Relaxed crystal structures

ZnWN2 (P63/mmc), relaxed in HSE06:
{"group": "P6_3/mmc", "cell": {"a": 2.895, "c": 10.754}, "sites": [["Zn", "2a", 0, 0, 0], ["W", "2c", "1/3", "2/3", 0.25], ["N", "4f", "1/3", "2/3", 0.6304]]}

KBaWN3 (Cmce), relaxed in HSE06:
{"group": "Cmce", "cell": {"a": 6.095, "b": 11.905, "c": 13.301}, "sites": [["K", "8f", 0, 0.0454, 0.1354], ["Ba", "8f", 0, 0.1435, 0.58], ["W", "8f", 0, 0.2264, 0.3319], ["N", "8e", 0.25, 0.2592, 0.25], ["N", "8f", 0, 0.0832, 0.3777], ["N", "8f", 0, 0.1825, 0.9404]]}

Na4MgWN4 (I222), relaxed in HSE06:
{"group": "I222", "cell": {"a": 5.675, "b": 9.655, "c": 5.464}, "sites": [["Na", "8k", 0.0951, 0.339, 0.2579], ["Mg", "2c", 0, 0, 0.5], ["W", "2a", 0, 0, 0], ["N", "8k", 0.1879, 0.1017, 0.2175]]}

Na4MgWN4 (I222), relaxed in HSE06:
{"group": "I222", "cell": {"a": 5.473, "b": 5.696, "c": 9.509}, "sites": [["Na", "4i", 0, 0, 0.3085], ["Na", "4j", 0, 0.5, 0.1757], ["Mg", "2a", 0, 0, 0], ["W", "2b", 0.5, 0, 0], ["N", "8k", 0.2199, 0.3265, 0.3892]]}

Na4ZnWN4 (I222), relaxed in HSE06:
{"group": "I222", "cell": {"a": 5.342, "b": 5.693, "c": 9.498}, "sites": [["Na", "4i", 0, 0, 0.2996], ["Na", "4j", 0, 0.5, 0.1701], ["Zn", "2a", 0, 0, 0], ["W", "2b", 0.5, 0, 0], ["N", "8k", 0.2205, 0.3231, 0.3874]]}

Na4CaWN4 (Cm), relaxed in r2SCAN:
{"group": "Cm", "cell": {"a": 6.273, "b": 9.973, "c": 6.112, "beta": 118.86}, "sites": [["Na", "4b", 0, 0.1507, 0], ["Na", "4b", 0.1054, 0.1679, 0.5883], ["Ca", "2a", 0.5586, 0, 0.1491], ["W", "2a", 0.5468, 0, 0.6425], ["N", "2a", 0.2743, 0, 0.3201], ["N", "2a", 0.8207, 0, 0.5941], ["N", "4b", 0.0545, 0.3544, 0.8413]]}

Na8CaZnW2N8 (C2), relaxed in HSE06:
{"group": "C2", "cell": {"a": 8.256, "b": 9.345, "c": 7.755, "beta": 92.09}, "sites": [["Na", "2a", 0, 0, 0], ["Na", "2a", 0, 0.3152, 0], ["Na", "2b", 0, 0.6295, 0.5], ["Na", "2b", 0, 0.9767, 0.5], ["Na", "4c", 0.2231, 0.0935, 0.2491], ["Na", "4c", 0.244, 0.4439, 0.2663], ["Ca", "2a", 0, 0.6746, 0], ["Zn", "2b", 0, 0.3004, 0.5], ["W", "4c", 0.2349, 0.2719, 0.7376], ["N", "4c", 0.0547, 0.8437, 0.2404], ["N", "4c", 0.064, 0.4116, 0.7288], ["N", "4c", 0.2049, 0.1653, 0.5348], ["N", "4c", 0.2196, 0.1558, 0.9317]]}

Na8SrZnW2N8 (C2), relaxed in HSE06:
{"group": "C2", "cell": {"a": 8.631, "b": 9.295, "c": 7.562, "beta": 91.75}, "sites": [["Na", "2a", 0, -0.0114, 0], ["Na", "2a", 0, 0.2994, 0], ["Na", "2b", 0, 0.6605, 0.5], ["Na", "2b", 0, 1, 0.5], ["Na", "4c", 0.2161, 0.0947, 0.2384], ["Na", "4c", 0.2454, 0.4425, 0.2836], ["Sr", "2a", 0, 0.6439, 0], ["Zn", "2b", 0, 0.3227, 0.5], ["W", "4c", 0.23, 0.2798, 0.7321], ["N", "4c", 0.0682, 0.8482, 0.2489], ["N", "4c", 0.068, 0.4245, 0.7382], ["N", "4c", 0.1991, 0.188, 0.5143], ["N", "4c", 0.2106, 0.1506, 0.9183]]}

Na8SrZnW2N8 (C2), relaxed in HSE06:
{"group": "C2", "cell": {"a": 8.392, "b": 9.355, "c": 7.767, "beta": 92.48}, "sites": [["Na", "2a", 0, 0.9876, 0], ["Na", "2a", 0, 0.3271, 0], ["Sr", "2b", 0, 0.6289, 0.5], ["Na", "2b", 0, -0.015, 0.5], ["Na", "4c", 0.2136, 0.0939, 0.2347], ["Na", "4c", 0.2535, 0.4429, 0.2527], ["Na", "2a", 0, 0.6752, 0], ["Zn", "2b", 0, 0.2936, 0.5], ["W", "4c", 0.2315, 0.2732, 0.7393], ["N", "4c", 0.0617, 0.845, 0.2559], ["N", "4c", 0.0637, 0.4145, 0.7192], ["N", "4c", 0.2036, 0.1627, 0.5364], ["N", "4c", 0.2091, 0.1603, 0.932]]}

Na8SrZnW2N8 (P1), relaxed in HSE06:
{"group": "P1", "cell": {"a": 7.678, "b": 7.612, "c": 6.479, "alpha": 90.56, "beta": 86.96, "gamma": 125.15}, "sites": [["W", "1a", 0.3333, 0.6667, 0.25], ["W", "1a", 0.6545, 0.3136, 0.7226], ["N", "1a", 0.3568, 0.6583, 0.5312], ["N", "1a", 0.1891, 0.7978, 0.191], ["N", "1a", 0.1815, 0.3761, 0.1707], ["N", "1a", 0.6044, 0.7878, 0.1234], ["N", "1a", 0.6484, 0.3351, 0.0061], ["N", "1a", 0.7743, 0.1745, 0.6529], ["N", "1a", 0.8138, 0.596, 0.5935], ["N", "1a", 0.3576, 0.1435, 0.6392], ["Zn", "1a", 0.1463, 0.8428, 0.494], ["Na", "1a", 0.1184, 0.2927, 0.5873], ["Na", "1a", 0.7382, 0.8904, 0.4726], ["Na", "1a", 0.8378, 0.1437, 0.0045], ["Na", "1a", 0.8993, 0.7082, -0.022], ["Na", "1a", 0.2495, 0.1079, 0.0148], ["Sr", "1a", 0.5103, 0.4113, 0.3175], ["Na", "1a", 0.8853, 0.3925, 0.3108], ["Na", "1a", 0.4738, 0.557, 0.8365], ["Na", "1a", 0.4026, 0.8635, 0.8228]]}
